Relaxed structures from a DFT study of one HCl molecule in amorphous silicon oxycarbide with 9% C and no H (modelled as Si42C10O64)

They can include metastable forms, forms that only their symmetry keeps from distorting, and reference structures, such as a clean host or a free molecule. Many lattices were held, and may come from another functional. Learned potentials proposed many of the starting structures, and made any amorphous part.

A cell of the film with one added HCl (10 C, 1 Cl, 1 H, 64 O and 42 Si atoms), relaxed in r2SCAN+rVV10:
118
Lattice="11.5211 0.0333 0.2848 0.0338 11.5168 0.5109 0.2905 0.5199 11.7174" pbc="T T T"
O 0.252 8.835 0.476
Si 11.066 0.726 0.599
Si 7.917 7.416 0.646
O 4.879 2.656 0.847
C 4.297 5.518 0.865
O 9.727 1.333 1.317
O 1.624 4.455 1.403
O 11.358 6.431 1.431
Si 0.415 3.328 1.495
O 6.974 4.508 1.5
O 2.721 1.249 1.593
Si 9.975 5.594 1.612
O 6.613 7.096 1.562
O 8.789 8.419 1.596
Si 5.886 5.702 1.865
O 10.47 4.094 1.951
Si 0.53 9.291 1.999
Si 3.992 2.144 2.098
Si 2.949 5.117 2.134
C 0.264 11.12 2.178
O 7.412 1.407 2.347
Si 1.492 0.654 2.523
O 1.986 8.841 2.528
Si 8.924 1.035 2.668
O 9.271 6.248 2.915
O 4.883 1.131 2.998
C 0.759 2.314 3.078
O 2.587 6.433 3.058
Si 9.21 7.88 3.095
C 3.578 3.661 3.154
O 5.548 5.604 3.446
Si 6.331 1.608 3.517
C 10.76 8.682 3.621
O 9.069 10.973 3.585
Si 2.467 7.911 3.769
Si 10.581 10.488 3.843
O 6.312 3.163 3.869
O 9.557 1.735 3.987
Si 2.094 3.195 4.096
Si 5.102 4.182 4.112
O 2.183 11.199 4.184
O 8.102 8.056 4.255
O 3.898 8.536 4.26
Si 10.899 2.361 4.622
O 1.401 4.554 4.685
O 6.81 0.811 4.801
O 10.439 3.85 5.094
O 2.559 2.191 5.301
Si 11.19 7.998 5.345
C 1.421 8.42 5.336
Si 1.355 10.338 5.314
O 11.302 10.825 5.272
O 11.005 6.383 5.425
O 5.898 7.716 5.649
O 5.052 4.299 5.719
Si 11.5 4.885 5.718
O 3.608 6.458 5.687
Si 4.328 7.94 5.707
Si 7.378 8.295 5.656
O 7.353 9.873 5.934
O 11.565 1.705 5.992
Si 1.554 1.353 6.261
O 4.969 10.893 6.418
Si 6.565 11.197 6.386
Si 4.178 5.263 6.64
O 10.327 8.593 6.628
O 8.065 7.552 6.93
C 1.929 11.057 6.882
O 0.273 4.546 7.001
O 2.966 4.402 7.222
Si 1.867 8.048 7.197
H 7.851 5.593 7.416
C 3.676 8.614 7.369
Si 3.708 10.548 7.384
O 1.836 1.759 7.813
Cl 8.12 4.378 7.759
O 5.018 6.053 7.776
O 1.644 6.556 7.814
Si 9.23 8.289 7.805
O 7.205 11.711 7.769
Si 1.579 4.925 7.879
O 0.869 8.947 8.18
Si 0.911 10.551 8.387
Si 4.64 7.452 8.527
O 8.682 9.642 8.517
O 3.968 11.558 8.685
Si 2.652 0.788 8.874
O 11.046 11.415 8.881
O 9.684 7.247 8.951
O 6 8.184 9.025
Si 7.827 10.938 9.04
O 1.569 4.187 9.302
O 10.451 2.414 9.517
Si 10.291 0.786 9.553
O 1.759 10.994 9.722
O 3.869 6.939 9.859
O 6.517 10.556 9.943
O 8.767 11.911 9.914
O 10.73 5.051 10.037
O 2.843 1.778 10.115
Si 10.265 6.585 10.31
Si 6.227 9.04 10.394
Si 2.199 3.256 10.477
Si 10.525 3.569 10.687
O 11.605 7.471 10.652
O 3.578 4.1 10.819
O 6.464 4.736 10.873
O 7.646 8.632 11.038
O 8.987 3.696 11.346
Si 3.98 7.383 11.424
O 4.954 8.724 11.371
C 0.584 2.945 11.538
O 10.931 11.903 11.52
Si 4.968 4.476 11.593
Si 7.928 4.888 11.71
Si 0.833 7.827 11.735
C 9.129 6.413 11.806
O 2.433 7.674 11.79

A cell of the film with one added HCl (10 C, 1 Cl, 1 H, 64 O and 42 Si atoms), relaxed in r2SCAN+rVV10:
118
Lattice="11.5211 0.0333 0.2848 0.0338 11.5168 0.5109 0.2905 0.5199 11.7174" pbc="T T T"
O 0.249 8.834 0.472
Si 11.063 0.726 0.599
Si 7.92 7.418 0.646
O 4.885 2.658 0.84
C 4.294 5.522 0.868
O 9.728 1.336 1.323
O 1.618 4.457 1.405
O 11.36 6.433 1.435
Si 0.412 3.328 1.495
O 6.975 4.513 1.512
O 2.723 1.248 1.589
Si 9.977 5.596 1.617
O 6.613 7.1 1.56
O 8.793 8.422 1.594
Si 5.884 5.708 1.866
O 10.468 4.095 1.955
Si 0.528 9.289 1.996
Si 3.995 2.144 2.089
Si 2.945 5.119 2.133
C 0.264 11.119 2.175
O 7.415 1.403 2.355
Si 1.494 0.651 2.519
O 1.984 8.84 2.526
Si 8.927 1.035 2.674
O 9.271 6.25 2.917
O 4.885 1.131 2.992
C 0.76 2.311 3.076
C 3.578 3.66 3.145
O 2.58 6.431 3.06
Si 9.209 7.883 3.095
O 5.542 5.611 3.445
Si 6.328 1.612 3.517
C 10.761 8.683 3.621
O 9.071 10.973 3.589
Si 2.465 7.91 3.768
Si 10.583 10.487 3.844
O 6.31 3.168 3.862
O 9.56 1.733 3.995
Si 2.1 3.188 4.091
Si 5.098 4.187 4.105
O 8.094 8.059 4.245
O 2.182 11.196 4.181
O 3.896 8.531 4.258
Si 10.906 2.358 4.624
O 1.408 4.544 4.684
O 6.799 0.825 4.815
O 10.44 3.847 5.1
O 2.571 2.181 5.29
Si 11.194 7.996 5.343
C 1.422 8.421 5.336
Si 1.356 10.336 5.313
O 11.303 10.825 5.273
O 11.016 6.379 5.406
O 5.894 7.715 5.642
O 5.045 4.298 5.708
Si 11.508 4.884 5.711
O 3.605 6.452 5.691
Si 4.326 7.931 5.705
Si 7.378 8.281 5.654
O 7.351 9.868 5.919
O 11.577 1.707 5.994
Si 1.568 1.351 6.258
O 4.96 10.887 6.408
Si 6.555 11.179 6.366
Si 4.178 5.251 6.643
O 10.338 8.579 6.633
O 8.066 7.552 6.919
C 1.931 11.055 6.881
O 0.264 4.552 6.999
O 2.952 4.4 7.211
Si 1.867 8.048 7.198
C 3.677 8.609 7.368
Si 3.704 10.537 7.384
O 1.856 1.762 7.807
O 5.009 6.043 7.782
O 1.638 6.558 7.816
Si 9.226 8.267 7.794
O 7.185 11.696 7.767
H 6.269 1.754 7.92
Si 1.574 4.926 7.876
O 0.874 8.95 8.185
Si 0.917 10.554 8.39
Si 4.64 7.444 8.526
O 8.69 9.634 8.504
Cl 5.943 2.831 8.554
O 3.976 11.547 8.683
Si 2.667 0.794 8.873
O 11.051 11.419 8.881
O 9.679 7.239 8.953
O 5.999 8.178 9.026
Si 7.835 10.914 9.038
O 1.563 4.189 9.301
O 10.441 2.415 9.517
Si 10.288 0.786 9.55
O 1.766 11.003 9.72
O 3.867 6.94 9.861
O 6.52 10.549 9.938
O 8.765 11.907 9.896
O 10.708 5.043 10.022
O 2.836 1.778 10.121
Si 10.263 6.583 10.311
Si 6.226 9.033 10.394
Si 2.198 3.259 10.475
Si 10.518 3.566 10.691
O 11.609 7.458 10.653
O 3.57 4.109 10.827
O 6.465 4.771 10.884
O 7.649 8.633 11.037
O 8.979 3.7 11.35
Si 3.979 7.385 11.425
O 4.954 8.725 11.373
C 0.579 2.947 11.536
O 10.919 11.904 11.521
Si 4.966 4.483 11.593
Si 7.929 4.897 11.724
Si 0.834 7.825 11.735
C 9.132 6.415 11.811
O 2.432 7.676 11.793

A cell of the film with one added HCl (10 C, 1 Cl, 1 H, 64 O and 42 Si atoms), relaxed in r2SCAN+rVV10:
118
Lattice="11.5211 0.0333 0.2848 0.0338 11.5168 0.5109 0.2905 0.5199 11.7174" pbc="T T T"
O 0.258 8.83 0.465
Si 11.063 0.725 0.595
Si 7.921 7.407 0.639
O 4.883 2.647 0.849
C 4.299 5.509 0.855
O 9.724 1.333 1.314
O 1.622 4.452 1.397
O 11.359 6.428 1.428
Si 0.415 3.326 1.49
O 6.971 4.488 1.499
O 2.729 1.248 1.594
Si 9.976 5.591 1.61
O 6.626 7.072 1.558
O 8.809 8.406 1.577
O 10.47 4.09 1.949
Si 5.887 5.689 1.859
Si 0.529 9.29 1.988
Si 3.994 2.149 2.103
Si 2.948 5.116 2.124
Cl 5.877 10.129 2.101
C 0.266 11.12 2.17
O 7.411 1.428 2.357
Si 1.495 0.653 2.517
O 1.988 8.843 2.518
Si 8.919 1.038 2.666
O 9.274 6.245 2.913
H 5.041 9.493 2.854
O 2.581 6.434 3.046
O 4.868 1.173 3.052
C 0.761 2.313 3.073
C 3.577 3.671 3.148
Si 9.211 7.879 3.085
O 5.54 5.612 3.438
Si 6.335 1.627 3.533
C 10.762 8.684 3.613
O 9.07 10.977 3.58
Si 2.45 7.904 3.76
Si 10.58 10.489 3.835
O 6.325 3.187 3.874
O 9.56 1.737 3.984
Si 2.097 3.195 4.089
Si 5.102 4.19 4.109
O 8.108 8.059 4.244
O 3.892 8.539 4.236
O 2.186 11.193 4.174
Si 10.901 2.361 4.618
O 1.405 4.555 4.678
O 6.818 0.841 4.822
O 10.439 3.851 5.096
O 2.561 2.192 5.294
Si 11.186 8.001 5.341
C 1.42 8.422 5.329
Si 1.353 10.339 5.307
O 11.302 10.826 5.265
O 11.012 6.384 5.41
O 5.896 7.742 5.61
Si 7.384 8.305 5.645
O 5.048 4.304 5.716
Si 11.506 4.889 5.708
O 3.608 6.468 5.668
Si 4.33 7.949 5.696
O 7.357 9.889 5.905
O 11.567 1.707 5.989
Si 1.556 1.354 6.255
O 4.968 10.892 6.398
Si 6.568 11.2 6.379
Si 4.174 5.275 6.629
O 10.333 8.586 6.631
O 8.055 7.574 6.92
C 1.929 11.059 6.874
O 0.27 4.552 6.995
O 2.963 4.413 7.212
Si 1.867 8.052 7.19
C 3.675 8.619 7.355
Si 3.71 10.552 7.372
O 1.84 1.761 7.806
O 5.018 6.065 7.759
O 1.643 6.561 7.806
Si 9.218 8.28 7.799
O 7.192 11.695 7.775
Si 1.578 4.93 7.875
O 0.872 8.948 8.176
Si 0.913 10.552 8.381
Si 4.642 7.46 8.517
O 8.693 9.64 8.525
O 3.972 11.562 8.672
Si 2.656 0.788 8.866
O 9.676 7.235 8.944
O 11.05 11.416 8.875
O 5.99 8.204 9.02
Si 7.828 10.929 9.044
O 1.57 4.192 9.299
Si 10.291 0.784 9.546
O 10.456 2.412 9.507
O 1.764 10.994 9.714
O 3.866 6.934 9.843
O 8.768 11.913 9.907
O 10.711 5.04 10.009
O 6.526 10.558 9.964
O 2.842 1.777 10.108
Si 10.26 6.578 10.302
Si 6.222 9.041 10.403
Si 2.2 3.255 10.47
O 11.605 7.456 10.646
Si 10.527 3.563 10.68
O 3.584 4.092 10.813
O 6.471 4.72 10.867
O 7.642 8.608 11.028
O 8.987 3.686 11.336
Si 3.978 7.371 11.41
O 4.944 8.711 11.365
C 0.584 2.945 11.532
O 10.93 11.903 11.515
Si 4.973 4.464 11.59
Si 7.932 4.877 11.714
Si 0.833 7.819 11.728
C 9.132 6.401 11.803
O 2.431 7.657 11.783

A cell of the film with one added HCl (10 C, 1 Cl, 1 H, 64 O and 42 Si atoms), relaxed in r2SCAN+rVV10:
118
Lattice="11.5211 0.0333 0.2848 0.0338 11.5168 0.5109 0.2905 0.5199 11.7174" pbc="T T T"
O 0.172 8.822 0.408
Si 10.979 0.716 0.537
Si 7.838 7.399 0.58
O 4.797 2.642 0.788
C 4.213 5.502 0.798
O 9.64 1.324 1.255
O 1.537 4.444 1.339
Si 0.331 3.317 1.431
O 6.886 4.479 1.44
O 11.275 6.418 1.368
O 2.643 1.241 1.535
O 6.543 7.06 1.495
O 8.725 8.395 1.522
Si 9.892 5.581 1.55
Si 5.803 5.68 1.8
O 10.386 4.08 1.888
Si 0.444 9.282 1.931
Si 3.908 2.143 2.043
Si 2.863 5.109 2.066
C 0.182 11.111 2.112
Cl 5.82 10.076 2.186
O 7.327 1.42 2.297
Si 1.411 0.645 2.459
O 1.902 8.834 2.462
Si 8.835 1.031 2.607
O 9.192 6.234 2.855
H 4.936 9.464 2.906
O 4.783 1.167 2.99
C 0.677 2.305 3.015
O 2.495 6.425 2.99
Si 9.128 7.867 3.029
C 3.492 3.663 3.09
O 5.456 5.604 3.38
Si 6.25 1.618 3.471
O 8.986 10.97 3.521
C 10.678 8.675 3.556
Si 2.361 7.895 3.705
O 6.24 3.177 3.815
Si 10.496 10.48 3.777
O 9.476 1.73 3.925
Si 2.012 3.187 4.031
Si 5.017 4.182 4.05
O 2.102 11.184 4.116
O 8.03 8.041 4.192
O 3.803 8.532 4.183
Si 10.817 2.353 4.56
O 1.32 4.546 4.621
O 6.732 0.832 4.762
O 10.354 3.843 5.038
O 2.477 2.184 5.235
Si 1.269 10.331 5.249
O 11.218 10.818 5.207
Si 11.1 7.992 5.285
C 1.335 8.413 5.273
O 10.927 6.376 5.351
O 3.523 6.461 5.611
O 5.811 7.739 5.553
Si 4.244 7.941 5.643
Si 7.301 8.296 5.588
O 4.962 4.296 5.657
Si 11.42 4.881 5.651
O 7.278 9.88 5.845
O 11.483 1.698 5.93
Si 1.473 1.346 6.196
O 4.888 10.88 6.342
Si 6.487 11.191 6.319
Si 4.089 5.266 6.571
O 10.247 8.576 6.574
C 1.846 11.051 6.816
O 0.184 4.545 6.938
O 7.968 7.563 6.864
Si 1.782 8.044 7.134
O 2.877 4.404 7.153
C 3.591 8.611 7.3
Si 3.627 10.544 7.314
O 1.756 1.753 7.747
O 4.932 6.055 7.702
O 1.558 6.553 7.75
Si 9.132 8.27 7.741
O 7.114 11.688 7.713
Si 1.492 4.921 7.816
O 0.787 8.941 8.119
Si 0.83 10.545 8.323
Si 4.559 7.45 8.462
O 8.606 9.63 8.466
O 3.888 11.556 8.613
Si 2.572 0.782 8.807
O 10.966 11.408 8.816
O 9.592 7.226 8.886
O 5.909 8.188 8.966
Si 7.744 10.92 8.984
O 1.485 4.183 9.24
O 10.37 2.403 9.449
Si 10.207 0.775 9.488
O 1.681 10.988 9.655
O 3.781 6.927 9.788
O 8.684 11.902 9.85
O 6.438 10.549 9.898
O 2.759 1.77 10.049
O 10.629 5.032 9.953
Si 10.177 6.57 10.244
Si 6.14 9.033 10.344
Si 2.116 3.247 10.412
Si 10.443 3.554 10.622
O 11.521 7.449 10.587
O 3.498 4.087 10.754
O 6.385 4.715 10.807
O 7.561 8.609 10.973
O 8.902 3.679 11.277
O 4.862 8.706 11.309
Si 3.894 7.366 11.354
C 0.5 2.936 11.473
Si 4.887 4.459 11.53
O 10.847 11.895 11.456
Si 7.847 4.869 11.655
C 9.047 6.393 11.744
O 2.347 7.653 11.726
Si 0.749 7.811 11.67

A cell of the film with one added HCl (10 C, 1 Cl, 1 H, 64 O and 42 Si atoms), relaxed in r2SCAN+rVV10:
118
Lattice="11.5211 0.0333 0.2848 0.0338 11.5168 0.5109 0.2905 0.5199 11.7174" pbc="T T T"
O 0.386 8.788 0.474
Si 11.104 0.784 0.577
Si 7.943 7.385 0.646
O 4.924 2.643 0.836
C 4.377 5.499 0.872
O 9.776 1.37 1.327
O 1.677 4.469 1.402
Si 0.466 3.346 1.489
O 7.045 4.477 1.511
O 11.399 6.455 1.513
O 2.757 1.25 1.574
Si 10.016 5.597 1.642
O 6.678 7.062 1.623
O 8.758 8.422 1.629
Si 5.954 5.666 1.889
O 10.522 4.101 1.973
Si 0.576 9.289 2.017
Si 4.033 2.136 2.086
Si 3.011 5.118 2.134
C 0.291 11.121 2.137
O 7.446 1.431 2.342
Si 1.523 0.655 2.498
O 2.025 8.839 2.538
Si 8.956 1.058 2.662
O 9.292 6.246 2.933
O 4.919 1.116 2.981
C 0.796 2.314 3.06
C 3.622 3.651 3.149
O 2.646 6.431 3.06
Si 9.208 7.877 3.111
Si 6.362 1.588 3.517
O 5.598 5.571 3.465
C 10.777 8.693 3.599
O 9.092 10.991 3.558
Si 2.505 7.903 3.777
Si 10.599 10.499 3.819
O 6.336 3.132 3.915
O 9.588 1.742 3.99
Si 2.133 3.188 4.082
Si 5.134 4.163 4.137
O 2.205 11.196 4.157
O 8.137 8.039 4.298
O 3.927 8.542 4.267
Si 10.936 2.372 4.606
O 1.441 4.548 4.668
O 6.842 0.765 4.782
O 10.471 3.862 5.076
O 11.324 10.841 5.245
O 2.603 2.186 5.284
Si 11.207 8.006 5.325
C 1.434 8.429 5.321
Si 1.374 10.346 5.293
O 11.049 6.388 5.391
O 5.075 4.306 5.743
Si 11.541 4.893 5.695
O 3.615 6.46 5.682
O 5.908 7.68 5.662
Si 4.345 7.938 5.713
Si 7.389 8.26 5.692
O 7.326 9.844 5.933
O 11.608 1.729 5.974
Si 1.59 1.361 6.247
O 4.932 10.892 6.358
Si 6.534 11.164 6.367
Si 4.192 5.278 6.647
O 10.336 8.594 6.598
C 1.945 11.066 6.861
O 0.295 4.557 6.982
O 8.081 7.536 6.961
O 2.976 4.414 7.216
Si 1.859 8.064 7.182
C 3.659 8.62 7.354
Si 3.704 10.542 7.363
O 1.892 1.77 7.794
O 5.005 6.08 7.796
O 1.648 6.572 7.804
Si 9.251 8.289 7.792
O 7.084 11.676 7.784
Si 1.592 4.941 7.872
O 0.857 8.97 8.16
O 8.665 9.672 8.435
Si 0.914 10.579 8.356
Si 4.618 7.489 8.525
O 3.984 11.528 8.682
O 11.105 11.541 8.784
Si 2.675 0.786 8.863
O 9.779 7.28 8.944
O 5.931 8.326 8.973
Si 7.848 10.973 9.016
O 8.76 0.547 9.228
O 1.601 4.208 9.301
O 10.513 2.501 9.436
Si 10.322 0.882 9.458
O 1.755 11.006 9.704
O 3.896 6.97 9.885
O 10.727 5.065 9.962
O 2.87 1.781 10.102
O 6.671 10.566 10.081
Si 10.344 6.606 10.311
O 0.283 7.255 10.405
Si 6.222 9.054 10.4
Si 2.249 3.272 10.463
Si 10.579 3.602 10.648
Cl 10.033 9.557 10.75
O 3.641 4.103 10.798
O 10.932 0.53 10.942
O 6.535 4.724 10.875
O 7.534 8.374 11.004
O 9.049 3.692 11.331
O 4.951 8.771 11.391
C 0.634 2.986 11.526
Si 4.061 7.381 11.454
Si 5.032 4.467 11.585
H 10.976 9.756 11.649
Si 7.999 4.881 11.72
C 9.209 6.406 11.823
Si 0.947 7.727 11.785
O 2.53 7.619 11.906

A cell of the film with one added HCl (10 C, 1 Cl, 1 H, 64 O and 42 Si atoms), relaxed in r2SCAN+rVV10:
118
Lattice="12.1767 0.158 0.2167 0.1586 11.6059 -0.4266 0.2166 -0.4225 12.1184" pbc="T T T"
Si 0.807 10.447 -0.283
Si 2.37 4.041 0.129
O 7.175 9.509 0.17
Si 4.468 6.006 0.275
C 4.894 7.831 0.521
C 3.71 2.783 0.558
Si 3.101 8.582 0.644
Si 11.927 4.821 0.837
Si 5.443 3.279 0.928
O 3.47 0.129 1.015
O 10.741 5.885 1.02
O 6.439 1.966 1.051
C 11.387 3.039 1.128
C 1.684 7.436 1.113
Si 9.441 2.858 1.223
O 0.525 10.082 1.269
C 8.328 4.488 1.392
Si 7.71 9.876 1.625
C 1.281 4.522 1.684
O 7.566 11.44 1.685
Si 3.144 1.522 1.783
O 3.8 5.738 1.823
O 3.151 9.625 1.888
Si 9.538 5.649 2.025
Si 0.564 8.633 1.988
O 9.258 9.656 2.016
O 1.581 1.728 2.197
O 11.286 8.12 2.233
Si 7.287 1.387 2.344
Si 2.222 6.039 2.281
Si 5.738 7.734 2.296
Si 0.518 2.954 2.39
O 8.931 7.071 2.421
O 8.775 2.035 2.486
O 5.698 3.866 2.45
O 6.391 6.293 2.576
O 6.898 8.841 2.556
Si 6.994 4.787 2.724
Si 9.812 8.372 2.791
O 5.25 10.828 2.998
O 3.935 1.534 3.198
Si 4.067 9.732 3.197
O 10.193 4.906 3.327
O 4.638 8.22 3.415
O 0.935 8.855 3.554
O 6.493 1.494 3.771
O 2.021 6.542 3.847
Si 5.089 0.745 4.014
O 12.193 3.072 4.157
O 7.704 4.55 4.176
O 9.786 8.442 4.4
O 3.16 10.309 4.375
Si 9.265 4.615 4.642
Si 1.128 7.684 4.658
O 9.815 3.232 5.285
Cl 3.088 3.953 5.301
O 11.895 7.137 5.267
H 2.841 2.705 5.527
O 9.517 5.935 5.543
Si 10.301 7.366 5.497
Si 3.488 11.388 5.538
O 4.7 0.574 5.597
Si 11.409 2.979 5.58
O 2.167 0.914 5.963
O 1.707 8.431 5.996
O 11.766 1.584 6.349
O 11.783 4.141 6.653
O 9.954 8.025 6.911
O 3.35 10.454 6.865
O 0.819 10.902 6.931
Si 0.876 0.879 6.969
Si 1.908 9.666 7.055
Si 11.14 4.536 8.099
O 1.339 1.836 8.196
O 9.587 4.021 8.245
O 11.292 6.141 8.207
Si 10.332 7.427 8.353
O 1.854 9.055 8.541
O 2.351 4.352 8.81
O 7.045 3.344 9.125
O 11.034 8.696 9.062
Si 1.326 3.123 9.226
O 4.959 4.924 9.168
O 9.029 6.893 9.159
O 3.361 6.972 9.217
Si 8.659 3.266 9.347
O 11.984 3.844 9.286
O 9.139 1.714 9.451
Si 3.433 5.348 9.54
Si 2.314 8.127 9.767
O 4.653 2.464 9.963
Si 5.704 3.724 9.978
O 9.879 10.94 10.077
O 6.878 7.849 10.221
O 1.145 7.169 10.396
Si 10.568 9.498 10.384
O 3.609 0.145 10.579
Si 8.417 7.406 10.561
Si 9.89 0.935 10.657
O 11.474 1.301 10.657
O 8.86 3.977 10.788
Si 3.555 1.729 10.924
C 1.81 2.464 10.913
O 5.303 9.817 10.996
O 9.495 8.512 11.091
C 2.664 9.207 11.276
O 11.885 9.715 11.257
Si 3.899 10.568 11.255
O 0.51 4.941 11.363
C 3.18 5.204 11.369
Si 6.114 8.515 11.494
Si 0.367 1.467 11.632
Si 1.575 6.161 11.601
O 8.237 6.278 11.716
C 6.059 4.261 11.793
Si 7.907 4.689 11.911
O 0.965 0.023 12.104
O 9.285 1.484 12.061

A cell of the film with one added HCl (10 C, 1 Cl, 1 H, 64 O and 42 Si atoms), relaxed in r2SCAN+rVV10:
118
Lattice="12.1767 0.158 0.2167 0.1586 11.6059 -0.4266 0.2166 -0.4225 12.1184" pbc="T T T"
Si 0.811 10.446 -0.284
Si 2.371 4.04 0.13
O 7.188 9.489 0.187
Si 4.471 6.008 0.276
C 4.897 7.832 0.527
C 3.711 2.785 0.562
Si 3.105 8.582 0.647
Si 11.929 4.822 0.839
Si 5.444 3.282 0.927
O 3.467 0.132 1.026
O 6.444 1.975 1.048
O 10.746 5.89 1.025
C 11.385 3.041 1.129
C 1.686 7.434 1.114
Si 9.439 2.858 1.223
O 0.525 10.08 1.268
C 8.33 4.492 1.39
Si 7.709 9.883 1.642
C 1.283 4.521 1.687
O 7.56 11.447 1.671
Si 3.143 1.527 1.791
O 3.8 5.737 1.824
O 3.147 9.623 1.891
Si 9.541 5.648 2.026
Si 0.572 8.634 1.99
O 9.259 9.662 2.03
O 1.576 1.728 2.19
O 11.291 8.122 2.244
Si 7.286 1.391 2.346
Si 2.222 6.039 2.279
Si 5.74 7.741 2.304
Si 0.513 2.95 2.391
O 5.696 3.876 2.448
O 8.938 7.07 2.435
O 8.774 2.04 2.487
O 6.395 6.299 2.582
O 6.901 8.847 2.576
Si 6.996 4.791 2.721
Si 9.817 8.374 2.789
O 5.24 10.843 2.982
O 3.927 1.558 3.209
Si 4.066 9.74 3.198
O 10.196 4.901 3.326
O 4.637 8.227 3.418
O 0.949 8.844 3.555
O 6.478 1.513 3.76
O 2.023 6.517 3.856
Si 5.082 0.754 4.018
O 12.201 3.077 4.163
O 7.705 4.549 4.173
O 9.793 8.445 4.409
O 3.162 10.312 4.378
Si 9.266 4.606 4.638
Si 1.141 7.677 4.662
H 9.121 10.175 5.222
Cl 8.647 11.373 5.228
O 9.816 3.226 5.285
O 11.902 7.13 5.263
O 9.518 5.929 5.539
Si 10.312 7.349 5.5
Si 3.479 11.402 5.537
O 4.7 0.574 5.596
Si 11.408 2.967 5.583
O 2.15 0.904 5.959
O 1.709 8.425 6
O 11.757 1.579 6.359
O 11.786 4.139 6.649
O 9.953 8.027 6.903
O 3.349 10.457 6.863
O 0.811 10.895 6.941
Si 0.877 0.873 6.966
Si 1.91 9.67 7.055
Si 11.141 4.535 8.095
O 1.331 1.828 8.203
O 9.589 4.02 8.244
O 11.285 6.142 8.194
Si 10.329 7.43 8.35
O 1.859 9.052 8.541
O 2.358 4.346 8.802
O 7.047 3.345 9.124
O 11.034 8.699 9.055
Si 1.327 3.117 9.223
O 4.96 4.922 9.167
O 9.024 6.9 9.155
O 3.363 6.969 9.218
Si 8.66 3.264 9.345
O 11.99 3.854 9.284
O 9.139 1.713 9.451
Si 3.434 5.345 9.542
Si 2.32 8.127 9.767
O 4.656 2.465 9.969
Si 5.707 3.724 9.98
O 9.885 10.94 10.078
O 6.88 7.856 10.227
O 1.149 7.17 10.397
Si 10.574 9.499 10.38
O 3.614 0.144 10.588
Si 8.418 7.412 10.562
Si 9.891 0.936 10.655
O 11.475 1.307 10.657
O 8.861 3.978 10.786
Si 3.557 1.729 10.929
C 1.811 2.464 10.914
O 5.314 9.825 11.02
O 9.503 8.513 11.089
C 2.671 9.207 11.278
O 11.893 9.709 11.252
Si 3.905 10.57 11.266
O 0.512 4.941 11.366
C 3.182 5.203 11.37
Si 6.121 8.517 11.506
Si 0.368 1.468 11.631
Si 1.578 6.161 11.601
O 8.243 6.28 11.713
C 6.061 4.265 11.793
Si 7.91 4.692 11.909
O 0.963 0.022 12.103
O 9.286 1.484 12.06

A cell of the film with one added HCl (10 C, 1 Cl, 1 H, 64 O and 42 Si atoms), relaxed in r2SCAN+rVV10:
118
Lattice="12.1767 0.158 0.2167 0.1586 11.6059 -0.4266 0.2166 -0.4225 12.1184" pbc="T T T"
Si 0.811 10.448 -0.284
Si 2.371 4.04 0.124
O 7.183 9.494 0.18
Si 4.471 6.006 0.272
C 4.895 7.83 0.524
C 3.711 2.785 0.558
Si 3.105 8.583 0.644
Si 11.924 4.822 0.836
Si 5.444 3.281 0.928
O 3.469 0.132 1.025
O 10.74 5.886 1.019
O 6.439 1.97 1.052
C 11.385 3.04 1.131
C 1.683 7.435 1.11
Si 9.436 2.859 1.225
O 0.529 10.084 1.27
C 8.325 4.49 1.394
Si 7.708 9.879 1.634
C 1.281 4.522 1.684
O 7.561 11.443 1.679
Si 3.145 1.529 1.788
O 3.797 5.738 1.823
O 3.149 9.624 1.889
Si 9.536 5.651 2.024
Si 0.564 8.633 1.982
O 9.255 9.664 2.031
O 1.579 1.731 2.191
O 11.285 8.125 2.228
Si 7.283 1.388 2.347
Si 2.218 6.041 2.265
Si 5.737 7.739 2.303
Si 0.514 2.953 2.39
O 8.93 7.076 2.418
O 8.773 2.036 2.488
O 5.694 3.871 2.45
O 6.39 6.298 2.577
O 6.893 8.85 2.57
Si 6.99 4.79 2.732
Si 9.813 8.374 2.792
O 5.238 10.845 2.991
O 3.933 1.564 3.205
Si 4.063 9.742 3.199
O 10.196 4.913 3.326
O 4.631 8.226 3.417
O 0.948 8.837 3.547
O 6.489 1.497 3.772
O 2.044 6.52 3.861
Si 5.079 0.759 4.023
O 12.21 3.085 4.165
O 7.71 4.548 4.176
O 9.797 8.437 4.401
O 3.158 10.315 4.378
Si 9.27 4.615 4.641
Si 1.132 7.682 4.663
H 3.626 5.833 4.934
O 9.824 3.232 5.282
O 11.904 7.124 5.26
O 9.523 5.931 5.547
Si 10.308 7.36 5.498
Si 3.476 11.406 5.537
O 4.699 0.578 5.602
Si 11.415 2.976 5.584
Cl 4.512 5.301 5.702
O 2.146 0.907 5.955
O 1.712 8.427 5.996
O 11.755 1.582 6.356
O 11.792 4.143 6.654
O 9.97 8.025 6.91
O 3.348 10.462 6.863
O 0.809 10.896 6.937
Si 0.875 0.875 6.964
Si 1.91 9.672 7.055
Si 11.145 4.535 8.101
O 1.329 1.825 8.203
O 9.592 4.02 8.247
O 11.296 6.14 8.21
Si 10.338 7.428 8.355
O 1.859 9.053 8.539
O 2.356 4.345 8.802
O 7.049 3.343 9.126
O 11.039 8.697 9.065
Si 1.329 3.116 9.222
O 4.964 4.922 9.169
O 9.031 6.897 9.157
O 3.364 6.971 9.218
Si 8.663 3.265 9.348
O 11.989 3.846 9.289
O 9.141 1.712 9.452
Si 3.437 5.346 9.532
Si 2.32 8.127 9.765
O 4.655 2.461 9.959
Si 5.707 3.721 9.978
O 9.882 10.939 10.081
O 6.88 7.853 10.224
O 1.148 7.171 10.395
Si 10.571 9.498 10.386
O 3.613 0.143 10.586
Si 8.419 7.408 10.561
Si 9.89 0.935 10.659
O 11.474 1.304 10.66
O 8.863 3.975 10.79
Si 3.558 1.728 10.925
C 1.811 2.463 10.912
O 5.31 9.821 11.015
O 9.499 8.511 11.092
C 2.668 9.207 11.277
O 11.888 9.713 11.261
Si 3.904 10.57 11.265
O 0.511 4.94 11.364
C 3.182 5.203 11.365
Si 6.119 8.513 11.501
Si 0.369 1.467 11.632
Si 1.578 6.159 11.595
O 8.238 6.277 11.712
C 6.06 4.261 11.792
Si 7.908 4.689 11.912
O 0.966 0.023 12.103
O 9.284 1.484 12.063
